Relaxed crystal structures

LiYPb (F-43m), relaxed in r2SCAN:
{"group": "F-43m", "cell": {"a": 7.043}, "sites": [["Y", "4a", 0, 0, 0], ["Pb", "4c", 0.25, 0.25, 0.25], ["Li", "4b", 0.5, 0.5, 0.5]]}

LiYPb (Pnma), relaxed in r2SCAN:
{"group": "Pnma", "cell": {"a": 7.463, "b": 4.677, "c": 8.207}, "sites": [["Y", "4c", 0.0048, 0.25, 0.7196], ["Li", "4c", 0.1797, 0.25, 0.0783], ["Pb", "4c", 0.2652, 0.25, 0.4099]]}
